Relaxed point defects in BeGeAsP (Cc)

Each is one defect in a periodic cell, named by the atoms that it adds and removes. Nearby atoms may have rearranged, and its site needn't be the most stable one. Unless it was free, the lattice is the bulk crystal's, which may come from another functional.

Ir in place of one Ge atom (As12Be12Ge11IrP12, charge -1), loosely relaxed in r2SCAN:
48
Lattice="3.7375 -7.4854 -5.3055 3.7471 -7.4854 5.305 -7.4846 -7.4854 0.0005" pbc="T T T"
As -0.098 -12.056 -3.978
P 0.138 -8.556 -3.97
As 3.654 -8.322 -3.971
P -3.758 -12.263 -3.88
Be -1.945 -12.255 -2.657
Ge 1.962 -12.164 -2.668
Ge -1.792 -8.389 -2.654
Ge -1.798 -15.861 -2.646
Be 1.871 -8.657 -2.638
Ir 1.991 -4.608 -2.414
As 1.773 -6.799 -1.483
P -5.427 -10.048 -1.384
As -1.918 -17.887 -1.327
As 1.812 -14.162 -1.327
P -1.747 -13.944 -1.306
P 5.734 -13.946 -1.303
As -1.932 -10.411 -1.331
P 2.065 -10.302 -1.268
P -1.744 -6.464 -1.317
Ge 0.089 -17.843 0.049
Be 3.726 -17.734 -0.012
Ge -3.726 -14.092 -0.044
Be -0.004 -13.97 -0.003
Ge 0.103 -10.346 -0.002
Be -3.761 -10.194 -0.007
Ge -3.678 -6.58 0.001
Be -0.003 -6.496 -0.034
Ge 0.146 -2.824 -0.04
Be -0.064 -21.43 0.064
Ge 3.828 -14.069 0.054
Be 3.806 -10.261 0.063
As -0.071 -15.779 1.329
P 0.158 -12.253 1.34
As -3.826 -12.048 1.299
P -3.602 -8.496 1.336
P 3.883 -8.501 1.334
As -0.053 -8.313 1.311
P 0.158 -4.773 1.29
As 3.836 -12.076 1.452
Ge -1.796 -12.082 2.65
Be -1.889 -15.84 2.663
Be 1.892 -12.235 2.667
Be -1.877 -8.473 2.651
Ge 1.964 -8.375 2.658
Be 1.867 -4.757 2.653
As -1.974 -14.054 4.005
As 1.825 -10.401 3.977
P -1.74 -10.161 3.977

Ir in place of one Ge atom (As12Be12Ge11IrP12, charge +1), loosely relaxed in r2SCAN:
48
Lattice="3.7375 -7.4854 -5.3055 3.7471 -7.4854 5.305 -7.4846 -7.4854 0.0005" pbc="T T T"
P -3.613 -12.238 -3.976
As -0.069 -12.05 -3.983
P 0.137 -8.524 -3.966
As 3.667 -8.31 -3.969
Ge -1.791 -15.86 -2.647
Be -1.892 -12.252 -2.635
Ge 1.952 -12.121 -2.641
Be 1.852 -8.53 -2.648
Ge -1.79 -8.393 -2.643
Ir 2.036 -4.646 -2.645
P -5.492 -10.262 -1.356
As 1.802 -6.65 -1.358
As -1.941 -17.885 -1.339
As 1.803 -14.139 -1.317
P -1.731 -13.946 -1.308
As -1.93 -10.414 -1.329
P 2.028 -10.22 -1.271
P -1.741 -6.465 -1.319
Be -0.046 -21.484 0.015
Ge 0.079 -17.791 -0.013
Be 3.722 -17.714 0.009
Ge -3.661 -14.058 0.018
Ge 3.831 -14.078 0.02
Be -0.007 -13.967 0.013
Ge 0.085 -10.342 0.014
Be -3.746 -10.239 0.004
Be 3.77 -10.205 0.027
Ge -3.662 -6.59 0.018
Be -0.051 -6.471 0.007
Ge 0.069 -2.854 0.008
As -0.065 -15.788 1.338
P 0.155 -12.26 1.345
As -3.813 -12.04 1.341
P -3.608 -8.52 1.324
P 3.875 -8.502 1.34
As -0.054 -8.314 1.319
P 0.139 -4.774 1.332
As 3.761 -12.046 1.403
Be -1.883 -15.979 2.639
Be 1.847 -12.234 2.693
Ge -1.785 -12.122 2.662
Be -1.89 -8.464 2.655
Ge 1.951 -8.375 2.668
Be 1.864 -4.754 2.661
As -1.944 -14.144 4.005
As 1.805 -10.404 3.978
P -1.713 -10.192 3.977
P 2.006 -6.453 3.995

Ir in place of one Ge atom (As12Be12Ge11IrP12, charge -3), loosely relaxed in r2SCAN:
48
Lattice="3.7375 -7.4854 -5.3055 3.7471 -7.4854 5.305 -7.4846 -7.4854 0.0005" pbc="T T T"
As -0.039 -12.024 -3.976
P 0.158 -8.519 -3.963
As 3.692 -8.327 -3.961
P -3.566 -12.318 -3.821
Ge 2.032 -12.169 -2.691
Ge -1.767 -15.879 -2.621
Be -1.821 -12.253 -2.641
Be 1.904 -8.62 -2.638
Ge -1.767 -8.379 -2.639
Ir 2.013 -4.625 -2.606
As 1.807 -6.74 -1.516
As 1.841 -14.174 -1.354
P -5.383 -10.17 -1.402
As -1.892 -17.897 -1.278
P -1.707 -13.952 -1.295
As -1.908 -10.411 -1.317
P 2.076 -10.275 -1.317
P -1.726 -6.445 -1.31
P 5.756 -13.916 -1.249
Ge -3.724 -14.112 -0.068
Be 0.056 -6.483 -0.066
Ge 0.206 -2.817 -0.075
Be 3.743 -17.7 -0.015
Be 0.032 -13.994 -0.008
Ge 0.136 -10.344 -0.002
Be -3.766 -10.205 -0.001
Ge -3.663 -6.569 0.007
Be 0.018 -21.436 0.08
Ge 0.154 -17.891 0.095
Ge 3.819 -13.992 0.112
Be 3.759 -10.252 0.071
As -0.04 -15.791 1.329
P 0.134 -12.265 1.334
As -3.84 -12.059 1.296
P -3.581 -8.497 1.338
As -0.013 -8.302 1.306
P 0.224 -4.771 1.281
P 3.912 -8.51 1.365
As 3.695 -12.001 1.485
Ge -1.807 -12.1 2.635
Be -1.85 -8.486 2.63
Be -1.848 -15.934 2.681
Be 1.823 -12.218 2.659
Ge 1.995 -8.35 2.692
Be 1.898 -4.747 2.679
As -1.936 -14.115 3.971
As 1.834 -10.382 3.989
P -1.721 -10.168 3.962

Ir in place of one Ge atom (As12Be12Ge11IrP12, charge -2, atomic moments summing to 0.6 μB), loosely relaxed in r2SCAN:
48
Lattice="3.7375 -7.4854 -5.3055 3.7471 -7.4854 5.305 -7.4846 -7.4854 0.0005" pbc="T T T"
As -0.075 -12.044 -3.985
P 0.14 -8.528 -3.977
As 3.664 -8.327 -3.973
P -3.678 -12.295 -3.847
Be -1.892 -12.261 -2.656
Ge 1.985 -12.17 -2.685
Ge -1.784 -8.382 -2.655
Ge -1.787 -15.874 -2.642
Be 1.878 -8.648 -2.649
Ir 2.008 -4.628 -2.471
As 1.806 -6.794 -1.492
P -5.416 -10.088 -1.394
As -1.92 -17.895 -1.309
As 1.819 -14.169 -1.345
P -1.734 -13.954 -1.306
P 5.737 -13.929 -1.287
As -1.93 -10.409 -1.335
P 2.053 -10.291 -1.305
P -1.741 -6.449 -1.326
Ge -3.726 -14.111 -0.055
Be 0.023 -6.493 -0.062
Ge 0.166 -2.817 -0.066
Be 3.73 -17.713 -0.018
Be 0.005 -13.987 -0.01
Ge 0.106 -10.344 -0.012
Be -3.77 -10.197 -0.013
Ge -3.673 -6.575 -0.004
Be -0.031 -21.43 0.066
Ge 0.102 -17.874 0.068
Ge 3.816 -14.017 0.074
Be 3.762 -10.258 0.057
As -0.066 -15.79 1.327
P 0.133 -12.257 1.329
As -3.839 -12.055 1.287
P -3.595 -8.496 1.331
P 3.891 -8.51 1.346
As -0.042 -8.307 1.302
P 0.178 -4.773 1.273
As 3.767 -12.026 1.457
Be 1.857 -12.221 2.642
Ge -1.813 -12.083 2.637
Be -1.87 -8.48 2.638
Be -1.885 -15.877 2.672
Ge 1.971 -8.363 2.667
Be 1.873 -4.753 2.654
As -1.964 -14.075 3.983
As 1.821 -10.394 3.974
P -1.742 -10.163 3.971

Ir in place of one Ge atom (As12Be12Ge11IrP12, atomic moments summing to 0.6 μB), loosely relaxed in r2SCAN:
48
Lattice="3.7375 -7.4854 -5.3055 3.7471 -7.4854 5.305 -7.4846 -7.4854 0.0005" pbc="T T T"
As -0.084 -12.052 -3.982
P 0.137 -8.538 -3.968
As 3.659 -8.311 -3.965
P -3.68 -12.256 -3.943
Ge 1.955 -12.144 -2.653
Ge -1.794 -15.86 -2.644
Be -1.92 -12.25 -2.648
Be 1.859 -8.583 -2.64
Ge -1.791 -8.392 -2.648
Ir 2.009 -4.621 -2.55
As 1.79 -6.719 -1.413
As -1.933 -17.888 -1.332
As 1.805 -14.154 -1.324
P -1.741 -13.942 -1.308
As -1.932 -10.412 -1.327
P 2.041 -10.257 -1.272
P -5.456 -10.155 -1.344
P -1.743 -6.463 -1.319
Be -0.046 -21.46 0.032
Ge 0.083 -17.814 0.015
Be 3.728 -17.723 -0.001
Ge -3.689 -14.074 -0.009
Ge 3.829 -14.081 0.026
Be -0.007 -13.97 0.004
Ge 0.092 -10.342 0.009
Be -3.748 -10.21 0.011
Be 3.783 -10.233 0.042
Ge -3.668 -6.586 0.01
Be -0.029 -6.479 -0.013
Ge 0.102 -2.833 -0.009
As -0.068 -15.784 1.334
P 0.154 -12.258 1.342
As -3.821 -12.045 1.322
P -3.602 -8.503 1.338
P 3.882 -8.504 1.339
As -0.052 -8.311 1.316
P 0.145 -4.771 1.311
As 3.786 -12.075 1.41
Be -1.88 -15.921 2.658
Be 1.869 -12.235 2.676
Ge -1.792 -12.103 2.655
Be -1.881 -8.472 2.655
Ge 1.961 -8.377 2.662
Be 1.863 -4.756 2.656
As -1.952 -14.104 3.999
As 1.816 -10.404 3.976
P -1.726 -10.181 3.981
P 2.004 -6.457 3.996
